Relaxed structures from a DFT study of the reaction N-GaEt2* + NH3 → N-GaEt(NH2)* + C2H6 (co-reactant's ligand exchange; following N-H* + GaEt3 → N-GaEt2* + C2H6; the grafted Ga is bonded to one N and one NH2 of the surface) on β-Si3N4(0001) with 6.0 NH2 and 6.0 NH per nm²

They can include metastable forms and reference structures, such as a clean host or a free molecule. Learned potentials proposed many of the starting structures, and made any amorphous part.

A slab (C2GaH51N70Si45), relaxed in r2SCAN+rVV10 with the first 60 atoms held:
169
Lattice="13.1581 0 0 -6.5791 11.3953 0 0 0 25" pbc="T T F"
H 10.907 0.976 6
H 6.859 1.361 6
H 1.971 1.461 6
H 4.328 4.775 6
H 0.28 5.159 6
H 8.55 5.26 6
H -2.251 8.573 6
H 6.859 8.958 6
H 1.971 9.058 6
H 4.546 1.866 6.36
H -0.657 2.727 6.36
H 9.268 3.005 6.359
H -2.033 5.664 6.36
H 5.922 6.525 6.36
H 2.69 6.803 6.359
H 4.546 9.463 6.36
H -0.657 10.323 6.36
H -3.89 10.602 6.359
N 8.772 0 7.197
Si 10.487 0.212 7.197
Si 7.731 1.378 7.197
Si 1.52 2.207 7.197
N -0.203 2.392 7.197
N 4.609 2.426 7.197
N 8.752 2.779 7.197
N 2.193 3.798 7.197
Si 3.908 4.011 7.197
Si 1.152 5.177 7.197
Si 8.099 6.006 7.197
N -1.97 6.225 7.197
N 6.376 6.19 7.197
N 2.173 6.577 7.197
N -4.386 7.597 7.197
Si -2.672 7.809 7.197
Si 7.731 8.975 7.197
Si 1.52 9.804 7.197
N -0.203 9.989 7.197
N 4.609 10.023 7.197
N -4.406 10.375 7.197
N 4.386 0 8.649
N 10.985 1.02 8.649
N 1.97 1.372 8.649
N 6.782 1.406 8.649
Si 5.059 1.591 8.649
Si -1.152 2.42 8.649
Si 9.251 3.586 8.649
N -2.193 3.798 8.649
N 4.406 4.818 8.649
N 0.203 5.205 8.649
N 8.549 5.171 8.649
Si -1.52 5.39 8.649
Si 5.427 6.218 8.649
Si 2.672 7.384 8.649
N 4.386 7.597 8.649
N -2.173 8.617 8.649
N 1.97 8.969 8.649
N 6.782 9.003 8.649
Si 5.059 9.188 8.649
Si -1.152 10.017 8.649
Si -3.908 11.183 8.649
Si 10.487 0.198 10.095
Si 7.732 1.383 10.108
Si 1.513 2.205 10.108
N -0.213 2.386 10.087
N 4.612 2.411 10.103
N 8.751 2.79 10.092
N 2.191 3.797 10.115
Si 3.909 4.002 10.097
Si 1.163 5.188 10.096
Si 8.082 6.006 10.1
N -1.961 6.217 10.095
N 6.36 6.193 10.095
N 2.18 6.591 10.091
N -4.382 7.596 10.131
Si -2.663 7.804 10.101
Si 7.739 8.987 10.1
Si 1.505 9.802 10.098
N -0.223 9.983 10.115
N 4.619 10.012 10.091
N -4.395 10.387 10.101
N 2.189 11.394 10.118
N 10.983 1.004 11.542
Si -1.169 2.403 11.535
Si 9.25 3.598 11.546
N 4.376 4.827 11.539
N 0.218 5.219 11.547
Si -1.494 5.373 11.541
Si 5.4 6.209 11.548
N 1.972 8.98 11.539
N 1.973 1.385 11.57
N 6.798 1.401 11.579
Si 5.07 1.583 11.567
N 10.964 3.798 11.621
N 8.52 5.165 11.555
Si 2.666 7.402 11.552
N 4.384 7.604 11.648
N -2.172 8.597 11.579
N 6.795 9.011 11.55
Si 5.075 9.188 11.553
Si -1.134 10.004 11.612
Si -3.903 11.199 11.564
N -2.185 11.385 11.642
N -0.179 2.41 12.909
N 8.798 2.723 12.94
N -2.019 6.22 12.937
N 6.393 6.196 12.941
N 2.163 6.522 12.932
N 4.595 10.058 12.941
N -4.397 10.31 12.943
Si 10.487 0.223 13.007
Si 7.759 1.368 13.023
Si 1.508 2.214 13.04
N 4.599 2.463 12.959
Si 3.894 4.019 13.002
Si 1.151 5.147 13.007
Si 8.081 5.987 13.01
Si -2.734 7.757 12.964
Si 7.712 8.969 13.016
Si 1.538 9.797 13.008
N -0.16 9.971 13.023
N 2.2 3.789 13.128
N 8.734 7.58 13.149
N 2.203 11.385 13.145
H 9.592 2.636 13.576
H -0.535 3.041 13.624
H -2.454 5.575 13.599
H 2.921 6.474 13.613
H 6.051 6.871 13.623
H 4.138 9.426 13.603
H 5.341 2.385 13.669
H -3.844 10.557 13.769
H 4.255 0.612 14.284
N 10.9 1.132 14.422
N 4.328 4.898 14.425
N 0.168 5.036 14.419
N 8.672 5.176 14.421
N 6.735 8.887 14.435
N 2.212 8.969 14.369
N 6.849 1.655 14.474
H 8.424 4.2 14.502
H 1.909 8.02 14.533
H 11.877 1.323 14.6
N 1.73 1.494 14.579
H 5.307 5.089 14.579
H -0.495 5.762 14.629
N -2.225 8.408 14.566
H 6.056 9.616 14.593
H 1.406 0.541 14.674
Ga -0.936 9.971 14.755
H 6.256 0.956 14.904
H 2.652 1.55 14.982
N -2.29 11.269 14.98
H -1.857 7.621 15.092
H -3.038 8.747 15.073
H 7.376 2.143 15.185
H 0.612 4.656 15.242
H 2.203 9.503 15.226
H 10.432 0.815 15.26
H 3.877 4.563 15.265
H 8.511 5.672 15.288
H 7.202 8.608 15.286
H 4.245 0.302 15.897
H 0.41 8.601 16.459
C -0.033 9.601 16.481
H 0.798 10.298 16.632
H -1.87 9.048 17.537
C -1.01 9.716 17.653
H -1.41 10.728 17.75
H -0.542 9.466 18.61

A slab (C2GaH51N70Si45), relaxed in r2SCAN+rVV10 with the first 60 atoms held:
169
Lattice="13.1581 0 0 -6.5791 11.3953 0 0 0 25" pbc="T T F"
H 10.907 0.976 6
H 6.859 1.361 6
H 1.971 1.461 6
H 4.328 4.775 6
H 0.28 5.159 6
H 8.55 5.26 6
H -2.251 8.573 6
H 6.859 8.958 6
H 1.971 9.058 6
H 4.546 1.866 6.36
H -0.657 2.727 6.36
H 9.268 3.005 6.359
H -2.033 5.664 6.36
H 5.922 6.525 6.36
H 2.69 6.803 6.359
H 4.546 9.463 6.36
H -0.657 10.323 6.36
H -3.89 10.602 6.359
N 8.772 0 7.197
Si 10.487 0.212 7.197
Si 7.731 1.378 7.197
Si 1.52 2.207 7.197
N -0.203 2.392 7.197
N 4.609 2.426 7.197
N 8.752 2.779 7.197
N 2.193 3.798 7.197
Si 3.908 4.011 7.197
Si 1.152 5.177 7.197
Si 8.099 6.006 7.197
N -1.97 6.225 7.197
N 6.376 6.19 7.197
N 2.173 6.577 7.197
N -4.386 7.597 7.197
Si -2.672 7.809 7.197
Si 7.731 8.975 7.197
Si 1.52 9.804 7.197
N -0.203 9.989 7.197
N 4.609 10.023 7.197
N -4.406 10.375 7.197
N 4.386 0 8.649
N 10.985 1.02 8.649
N 1.97 1.372 8.649
N 6.782 1.406 8.649
Si 5.059 1.591 8.649
Si -1.152 2.42 8.649
Si 9.251 3.586 8.649
N -2.193 3.798 8.649
N 4.406 4.818 8.649
N 0.203 5.205 8.649
N 8.549 5.171 8.649
Si -1.52 5.39 8.649
Si 5.427 6.218 8.649
Si 2.672 7.384 8.649
N 4.386 7.597 8.649
N -2.173 8.617 8.649
N 1.97 8.969 8.649
N 6.782 9.003 8.649
Si 5.059 9.188 8.649
Si -1.152 10.017 8.649
Si -3.908 11.183 8.649
Si 10.49 0.193 10.098
Si 7.739 1.386 10.088
Si 1.507 2.206 10.1
N -0.217 2.386 10.089
N 4.614 2.412 10.094
N 8.753 2.789 10.09
N 2.195 3.796 10.129
Si 3.914 4 10.1
Si 1.162 5.187 10.097
Si 8.089 6.012 10.1
N -1.96 6.215 10.089
N 6.362 6.193 10.093
N 2.185 6.586 10.091
N -4.377 7.6 10.127
Si -2.653 7.81 10.122
Si 7.742 8.984 10.101
Si 1.49 9.801 10.102
N -0.232 9.996 10.125
N 4.618 10.007 10.095
N -4.396 10.389 10.1
N 2.189 11.392 10.129
N 6.791 1.422 11.545
Si 5.065 1.579 11.546
Si -1.179 2.404 11.534
Si 9.239 3.608 11.544
N 0.215 5.207 11.545
Si -1.504 5.367 11.531
Si 2.67 7.402 11.549
N 1.947 8.97 11.547
N 10.989 0.994 11.551
N 1.949 1.377 11.561
N 10.954 3.787 11.611
N 4.417 4.797 11.555
N 8.519 5.17 11.552
Si 5.421 6.207 11.557
N 4.388 7.596 11.647
N -2.151 8.588 11.6
N 6.8 9.012 11.553
Si 5.084 9.181 11.556
Si -1.143 10.002 11.642
Si -3.912 11.192 11.566
N 4.383 0 11.669
N -0.189 2.442 12.918
N 4.555 2.447 12.943
N 8.763 2.724 12.934
N -2.018 6.191 12.914
N 6.42 6.205 12.944
N 2.183 6.504 12.92
N 4.586 10.043 12.943
N -4.415 10.327 12.95
Si 10.498 0.213 13.017
Si 7.772 1.344 12.952
Si 1.495 2.226 12.999
Si 3.887 4.032 13.014
Si 1.135 5.161 13.011
Si 8.118 6.007 13.02
Si 7.731 8.951 13.018
Si 1.522 9.789 13.017
N -0.161 10.073 13.048
N 8.773 7.593 13.141
Si -2.668 7.756 13.057
N 2.186 3.795 13.174
N 2.209 11.382 13.175
H 4.072 1.821 13.584
H 9.532 2.669 13.602
H -0.527 3.12 13.599
H -2.411 5.558 13.607
H 2.943 6.45 13.597
H 6.091 6.893 13.622
H 4.127 9.41 13.603
H -3.765 10.426 13.732
H 5.993 2.088 14.261
N 10.913 1.128 14.426
N 6.733 1.391 14.397
N 4.328 4.922 14.424
N 0.146 5.09 14.427
N 8.694 5.199 14.426
H 1.91 7.961 14.446
N 2.195 8.925 14.355
N 6.743 8.862 14.431
N 1.945 1.408 14.456
H 1.523 0.5 14.606
H 11.888 1.354 14.558
H 8.39 4.266 14.647
H 5.301 5.162 14.552
H -0.549 5.809 14.567
N -2.153 8.259 14.607
H 6.06 9.59 14.583
H -1.147 8.249 14.724
Ga -0.615 10.895 14.744
H 3.593 0.457 14.903
H -2.517 9.132 14.988
H 7.277 1.633 15.22
H 8.844 5.774 15.242
H 2.126 9.404 15.239
H 10.503 0.77 15.279
H 1.833 1.989 15.277
H 3.896 4.616 15.284
H 0.65 4.896 15.281
H 7.246 8.631 15.277
N -2.417 11.089 15.26
H -2.451 11.171 16.272
C 0.336 10.476 16.449
H 1.407 10.705 16.385
H 0.51 8.297 16.452
C 0.108 9.101 17.076
H -0.066 11.242 17.128
H -0.958 8.893 17.199
H 0.574 9.007 18.062

A slab (C2GaH51N70Si45), relaxed in r2SCAN+rVV10 with the first 60 atoms held:
169
Lattice="13.1581 0 0 -6.5791 11.3953 0 0 0 25" pbc="T T F"
H 10.907 0.976 6
H 6.859 1.361 6
H 1.971 1.461 6
H 4.328 4.775 6
H 0.28 5.159 6
H 8.55 5.26 6
H -2.251 8.573 6
H 6.859 8.958 6
H 1.971 9.058 6
H 4.546 1.866 6.36
H -0.657 2.727 6.36
H 9.268 3.005 6.359
H -2.033 5.664 6.36
H 5.922 6.525 6.36
H 2.69 6.803 6.359
H 4.546 9.463 6.36
H -0.657 10.323 6.36
H -3.89 10.602 6.359
N 8.772 0 7.197
Si 10.487 0.212 7.197
Si 7.731 1.378 7.197
Si 1.52 2.207 7.197
N -0.203 2.392 7.197
N 4.609 2.426 7.197
N 8.752 2.779 7.197
N 2.193 3.798 7.197
Si 3.908 4.011 7.197
Si 1.152 5.177 7.197
Si 8.099 6.006 7.197
N -1.97 6.225 7.197
N 6.376 6.19 7.197
N 2.173 6.577 7.197
N -4.386 7.597 7.197
Si -2.672 7.809 7.197
Si 7.731 8.975 7.197
Si 1.52 9.804 7.197
N -0.203 9.989 7.197
N 4.609 10.023 7.197
N -4.406 10.375 7.197
N 4.386 0 8.649
N 10.985 1.02 8.649
N 1.97 1.372 8.649
N 6.782 1.406 8.649
Si 5.059 1.591 8.649
Si -1.152 2.42 8.649
Si 9.251 3.586 8.649
N -2.193 3.798 8.649
N 4.406 4.818 8.649
N 0.203 5.205 8.649
N 8.549 5.171 8.649
Si -1.52 5.39 8.649
Si 5.427 6.218 8.649
Si 2.672 7.384 8.649
N 4.386 7.597 8.649
N -2.173 8.617 8.649
N 1.97 8.969 8.649
N 6.782 9.003 8.649
Si 5.059 9.188 8.649
Si -1.152 10.017 8.649
Si -3.908 11.183 8.649
Si 10.491 0.195 10.098
Si 7.737 1.385 10.098
Si 1.506 2.207 10.102
N -0.219 2.394 10.089
N 4.616 2.411 10.097
N 8.749 2.793 10.093
N 2.193 3.797 10.131
Si 3.915 3.999 10.102
Si 1.16 5.188 10.099
Si 8.087 6.008 10.102
N -1.963 6.216 10.094
N 6.362 6.191 10.094
N 2.185 6.585 10.09
N -4.381 7.598 10.132
Si -2.66 7.807 10.109
Si 7.74 8.986 10.102
Si 1.501 9.803 10.098
N -0.223 9.992 10.108
N 4.624 10.01 10.094
N -4.396 10.389 10.103
N 2.192 11.394 10.123
N 10.986 1.003 11.547
Si -1.185 2.414 11.534
Si -1.509 5.375 11.544
Si 2.674 7.403 11.546
N 1.969 8.974 11.535
N 1.947 1.378 11.564
N 6.792 1.406 11.553
Si 5.074 1.579 11.554
Si 9.226 3.598 11.558
N 10.944 3.798 11.631
N 4.418 4.798 11.556
N 0.21 5.217 11.55
N 8.523 5.175 11.56
Si 5.42 6.207 11.557
N 4.392 7.596 11.645
N -2.163 8.602 11.578
N 6.803 9.009 11.557
Si 5.083 9.184 11.556
Si -1.133 10.008 11.608
Si -3.908 11.197 11.568
N -2.193 11.394 11.659
N -0.189 2.453 12.907
N 4.575 2.454 12.941
N 8.736 2.713 12.942
N -2.018 6.221 12.939
N 6.42 6.221 12.945
N 2.185 6.508 12.919
N 4.59 10.05 12.942
Si 10.49 0.22 13.011
Si 7.732 1.324 13.002
Si 1.493 2.232 13
Si 3.897 4.025 13.016
Si 1.145 5.16 13.008
Si 8.113 6.012 13.021
Si -2.674 7.792 13.014
Si 7.726 8.964 13.024
Si 1.529 9.791 13.005
N -0.152 10.023 12.992
N -4.409 10.327 12.953
N 2.194 3.798 13.168
N -4.379 7.602 13.176
N 2.211 11.378 13.167
H 4.195 1.824 13.642
H 9.504 2.658 13.612
H -0.531 3.114 13.602
H -2.476 5.586 13.594
H 2.949 6.451 13.592
H 6.083 6.905 13.622
H 4.116 9.42 13.594
H -3.822 10.479 13.775
N 2.206 8.929 14.343
N 10.915 1.135 14.419
N 4.329 4.925 14.426
N 0.154 5.08 14.422
N 8.691 5.182 14.424
H 1.915 7.967 14.444
N 6.736 8.882 14.436
N 6.748 1.252 14.453
N 1.904 1.439 14.472
H 6.058 1.991 14.528
H -0.572 5.772 14.525
N -2.055 8.489 14.516
H 11.893 1.353 14.55
H 8.383 4.23 14.561
H 5.306 5.143 14.56
H 6.036 9.601 14.556
H 1.488 0.539 14.666
Ga -0.876 10.433 14.718
H 3.562 0.511 14.836
H -1.474 7.809 14.994
H -2.779 8.805 15.153
H 2.143 9.415 15.224
H 10.502 0.784 15.272
H 7.33 1.253 15.284
H 1.849 2.04 15.283
H 3.896 4.611 15.282
H 0.65 4.923 15.288
H 8.644 5.717 15.279
H 7.233 8.695 15.295
N -2.535 11.136 15.286
H 4.155 0.032 16.253
H 0.506 7.955 16.298
C 0.1 10.1 16.435
H 1.131 10.469 16.386
C 0.072 8.678 16.996
H -0.954 8.356 17.197
H -0.394 10.77 17.151
H 0.62 8.581 17.939
